Relaxed surfaces of Cd5Te4Se (P3m1)

Miller indices refer to the conventional cell with roughly a = 4.6 Å, c = 37.8 Å. A slab's termination, or an adsorbate's site, needn't be the most stable one. Unless it was free, the lattice is the bulk crystal's, which may come from another functional.

A (11-20) slab (50 Cd, 10 Se and 40 Te atoms), relaxed in r2SCAN+rVV10:
100
Lattice="7.8747 0 0 0 37.2441 0 0 0 23.4729" pbc="T T F"
Te 7.686 11.584 6.913
Te 2.776 15.379 6.906
Te 7.707 19.18 6.896
Te 2.803 22.959 6.897
Te 7.727 26.752 6.896
Te 2.803 30.569 6.907
Te 7.727 34.379 6.945
Te 7.693 4.37 6.962
Se 2.67 0.732 7.34
Se 2.645 7.948 7.344
Cd 0.441 14.149 7.695
Cd 2.16 17.945 7.689
Cd 0.467 21.739 7.686
Cd 2.182 25.52 7.686
Cd 0.483 29.313 7.683
Cd 2.181 33.134 7.707
Cd 2.141 3.2 7.815
Cd 2.127 10.417 7.798
Cd 0.386 6.865 7.984
Cd 0.424 36.87 7.969
Cd 6.617 18.355 9.34
Cd 3.894 22.129 9.338
Cd 6.628 25.916 9.333
Cd 3.898 29.701 9.333
Cd 6.639 3.445 9.387
Cd 6.615 10.743 9.363
Te 3.949 11.731 9.436
Cd 3.884 14.585 9.351
Te 6.575 15.497 9.417
Te 3.922 19.27 9.41
Te 6.584 23.057 9.413
Te 3.938 26.842 9.412
Te 6.593 30.609 9.42
Cd 6.647 33.458 9.357
Te 3.971 34.403 9.439
Cd 3.932 0.017 9.528
Te 3.989 4.452 9.468
Cd 3.92 7.302 9.548
Se 6.541 0.78 9.57
Se 6.524 8.07 9.568
Cd 0.02 0.011 11.736
Se 2.611 0.786 11.736
Cd 2.678 3.451 11.736
Te 0.023 4.445 11.736
Cd 0.004 7.307 11.736
Se 2.592 8.101 11.736
Cd 2.65 10.772 11.736
Te 7.85 11.705 11.736
Cd 7.858 14.55 11.736
Te 2.651 15.502 11.736
Cd 2.632 18.347 11.736
Te 7.833 19.281 11.736
Cd 0 22.127 11.736
Te 2.677 23.053 11.736
Cd 2.654 25.9 11.736
Te 7.849 26.82 11.736
Cd 0.005 29.661 11.736
Te 2.677 30.597 11.736
Cd 2.676 33.435 11.736
Te 0.012 34.401 11.736
Cd 3.932 0.017 13.944
Se 6.541 0.78 13.903
Cd 3.92 7.302 13.925
Se 6.524 8.07 13.905
Te 3.989 4.452 14.004
Te 3.949 11.731 14.037
Te 3.971 34.403 14.034
Cd 6.639 3.445 14.086
Cd 6.615 10.743 14.11
Cd 3.884 14.585 14.122
Te 6.575 15.497 14.056
Cd 6.617 18.355 14.133
Te 3.922 19.27 14.062
Cd 3.894 22.129 14.134
Te 6.584 23.057 14.06
Cd 6.628 25.916 14.14
Te 3.938 26.842 14.061
Cd 3.898 29.701 14.14
Te 6.593 30.609 14.053
Cd 6.647 33.458 14.116
Cd 0.386 6.865 15.489
Cd 0.424 36.87 15.504
Cd 2.141 3.2 15.658
Cd 2.127 10.417 15.674
Cd 0.441 14.149 15.778
Cd 2.16 17.945 15.784
Cd 0.467 21.739 15.787
Cd 2.182 25.52 15.786
Cd 0.483 29.313 15.79
Cd 2.181 33.134 15.766
Se 2.67 0.732 16.133
Se 2.645 7.948 16.129
Te 7.693 4.37 16.511
Te 7.727 34.379 16.528
Te 7.686 11.584 16.56
Te 2.776 15.379 16.567
Te 7.707 19.18 16.577
Te 2.803 22.959 16.576
Te 7.727 26.752 16.577
Te 2.803 30.569 16.566

A (10-10) slab (30 Cd, 6 Se and 24 Te atoms), relaxed in r2SCAN+rVV10 with the first 20 atoms held:
60
Lattice="4.5464 0 0 0 37.2441 0 0 0 23.5671" pbc="T T F"
Cd 2.273 0.017 11.127
Te 2.273 4.363 11.127
Cd 2.273 7.196 11.127
Te 2.273 11.548 11.127
Cd 2.273 14.368 11.127
Te 2.273 19.177 11.127
Cd 2.273 21.998 11.127
Te 2.273 26.804 11.127
Cd 2.273 29.625 11.127
Te 2.273 34.428 11.127
Se 0 0.726 12.44
Cd 0 3.374 12.44
Se 0 7.907 12.44
Cd 0 10.554 12.44
Te 0 15.362 12.44
Cd 0 18.183 12.44
Te 0 22.991 12.44
Cd 0 25.812 12.44
Te 0 30.617 12.44
Cd 0 33.438 12.44
Te 0 4.225 6.928
Te 0 11.324 6.901
Te 0 18.949 6.92
Te 0 26.584 6.92
Te 0 34.286 6.949
Cd 0 13.865 7.836
Cd 0 21.493 7.842
Cd 0 29.128 7.84
Cd 0 6.708 8.018
Cd 0 36.774 8.025
Cd 2.273 3.521 8.416
Cd 2.273 10.697 8.419
Cd 2.273 18.291 8.426
Cd 2.273 25.921 8.425
Cd 2.273 33.55 8.424
Te 2.273 15.349 8.466
Te 2.273 22.981 8.465
Te 2.273 30.617 8.463
Se 2.273 0.788 8.597
Se 2.273 7.961 8.6
Cd 0 7.192 15.018
Cd 0 37.142 14.99
Te 0 4.303 15.12
Te 0 11.634 15.074
Te 0 19.179 15.094
Cd 0 22.111 15.143
Te 0 26.748 15.107
Cd 0 29.677 15.126
Te 0 34.251 15.142
Cd 0 14.559 15.16
Cd 2.273 2.832 15.654
Cd 2.273 10.169 15.655
Cd 2.273 17.716 15.749
Cd 2.273 25.272 15.735
Cd 2.273 32.782 15.753
Se 2.273 0.39 16.262
Se 2.273 7.725 16.273
Te 2.273 15.178 16.68
Te 2.273 22.733 16.664
Te 2.273 30.245 16.67

A (11-21) slab (50 Cd, 10 Se and 40 Te atoms), relaxed in r2SCAN+rVV10 with the first 36 atoms held:
100
Lattice="7.8747 0 0 3.9373 37.3134 0 0 0 25.5532" pbc="T T F"
Cd 2.625 10.258 10.798
Te 7.875 11.249 10.859
Cd 7.875 14.065 11.031
Te 2.625 15.057 11.091
Cd 2.625 17.872 11.263
Te 7.875 18.865 11.324
Cd 7.875 21.68 11.496
Te 2.625 22.672 11.556
Cd 10.5 25.487 11.728
Te 7.875 26.477 11.788
Cd 7.875 29.293 11.96
Te 10.5 30.283 12.021
Cd 10.5 33.099 12.193
Te 7.875 34.088 12.253
Cd 7.875 36.915 12.426
Se 6.562 0.309 12.469
Cd 6.562 2.952 12.63
Te 3.937 3.94 12.69
Cd 3.937 6.767 12.863
Se 6.562 7.477 12.906
Cd 6.562 10.119 13.067
Te 3.937 11.111 13.128
Cd 3.937 13.926 13.3
Te 6.562 14.918 13.36
Cd 6.562 17.734 13.532
Te 3.937 18.726 13.593
Cd 3.937 21.541 13.765
Te 6.562 22.533 13.825
Cd 6.562 25.348 13.997
Te 3.937 26.339 14.057
Cd 3.937 29.154 14.229
Te 6.562 30.144 14.29
Cd 6.562 32.961 14.462
Te 3.937 33.949 14.522
Se 2.625 0.171 14.738
Cd 3.937 36.777 14.695
Te 7.602 26.646 6.975
Te 10.569 30.378 7.206
Te 7.715 34.255 7.429
Te 3.736 4.127 7.886
Cd 8.137 29.25 7.878
Se 6.602 0.484 8.043
Cd 10.023 26.398 7.985
Cd 10.029 32.949 8.13
Te 3.693 11.307 8.395
Se 6.594 7.675 8.49
Cd 8.291 36.679 8.622
Cd 6.066 2.926 8.661
Te 6.732 15.084 8.651
Te 3.778 18.929 8.898
Cd 4.342 6.552 9.049
Te 6.819 22.585 9.001
Cd 6.029 10.104 9.121
Cd 4.386 13.817 9.302
Cd 6.762 25.3 9.439
Cd 6.097 17.608 9.555
Te 4.183 26.66 9.649
Cd 3.865 29.55 9.617
Cd 4.447 21.439 9.815
Te 6.534 30.457 9.75
Cd 6.638 33.317 9.831
Te 3.929 34.138 9.923
Cd 3.91 36.998 10.209
Se 2.594 0.421 10.287
Cd 2.692 3.103 10.274
Te 7.901 4.042 10.413
Cd 7.855 6.878 10.647
Se 2.593 7.597 10.725
Te 7.907 3.793 14.949
Cd 2.694 2.826 15.01
Cd 7.893 6.642 15.086
Se 2.607 7.431 15.07
Te 7.876 11.062 15.382
Cd 2.665 10.097 15.467
Te 2.643 14.833 15.642
Cd 7.83 13.921 15.702
Cd 10.077 24.908 15.771
Cd 2.646 17.719 15.926
Te 7.824 18.609 15.889
Cd 8.375 28.658 15.885
Cd 10.036 32.479 16.131
Te 2.626 22.217 16.153
Cd 8.334 36.198 16.221
Cd 7.729 21.489 16.3
Te 7.694 26.079 16.486
Cd 6.06 2.496 16.572
Cd 4.343 6.163 16.599
Te 10.696 29.882 16.71
Se 6.609 0.005 16.917
Cd 6.075 9.695 16.989
Te 7.689 33.64 16.955
Se 6.603 7.193 17.298
Cd 4.367 13.408 17.311
Te 3.742 3.623 17.479
Cd 6.09 17.175 17.545
Te 3.754 10.785 17.946
Cd 4.609 20.938 17.941
Te 6.71 14.554 18.179
Te 3.759 18.355 18.403
Te 6.62 22.571 18.523

A (10-11) slab (30 Cd, 6 Se and 24 Te atoms), relaxed in r2SCAN+rVV10 with the first 23 atoms held:
60
Lattice="4.5464 0 0 2.2732 37.4516 0 0 0 27.0298" pbc="T T F"
Te 2.273 3.925 11.562
Te 2.273 30.309 11.712
Cd 2.273 6.742 11.86
Cd 2.273 33.115 12.009
Te 2.273 11.07 12.318
Se 4.546 0.17 12.485
Cd 2.273 13.875 12.614
Cd 4.546 2.804 12.764
Te 2.273 18.657 13.12
Se 4.546 7.311 13.24
Cd 2.273 21.462 13.416
Cd 4.546 9.944 13.518
Te 2.273 26.241 13.922
Te 4.546 14.725 14.024
Cd 2.273 29.047 14.218
Cd 4.546 17.53 14.32
Te 2.273 33.824 14.723
Te 4.546 22.312 14.826
Cd 2.273 36.641 15.021
Cd 4.546 25.117 15.122
Te 4.546 3.511 15.478
Te 4.546 29.895 15.628
Cd 4.546 6.328 15.776
Te 4.546 4.094 7.302
Cd 4.546 1.234 8.096
Te 4.546 11.229 8.093
Cd 4.546 6.474 8.807
Se 2.273 0.44 8.897
Cd 2.273 3.295 8.887
Te 4.546 18.853 8.908
Cd 4.546 13.682 9.29
Se 2.273 7.672 9.364
Cd 2.273 10.502 9.551
Te 4.546 26.475 9.714
Te 2.273 15.099 10.051
Cd 4.546 21.3 10.097
Cd 2.273 18.077 10.345
Te 4.546 33.992 10.567
Te 2.273 22.713 10.863
Cd 4.546 28.909 10.914
Cd 2.273 25.673 11.151
Cd 4.546 36.526 11.552
Cd 2.273 2.015 15.98
Cd 4.546 32.766 16.043
Te 4.546 10.777 16.233
Se 4.546 37.015 16.365
Cd 2.273 9.269 16.683
Cd 4.546 13.688 16.667
Se 2.273 6.777 17.052
Te 4.546 18.265 17.057
Cd 4.546 21.209 17.443
Cd 2.273 16.754 17.571
Te 4.546 25.803 17.864
Te 2.273 14.123 18.237
Cd 4.546 28.771 18.225
Cd 2.273 24.28 18.346
Te 4.546 33.41 18.75
Te 2.273 21.643 19.012
Cd 2.273 31.833 19.103
Te 2.273 29.179 19.796
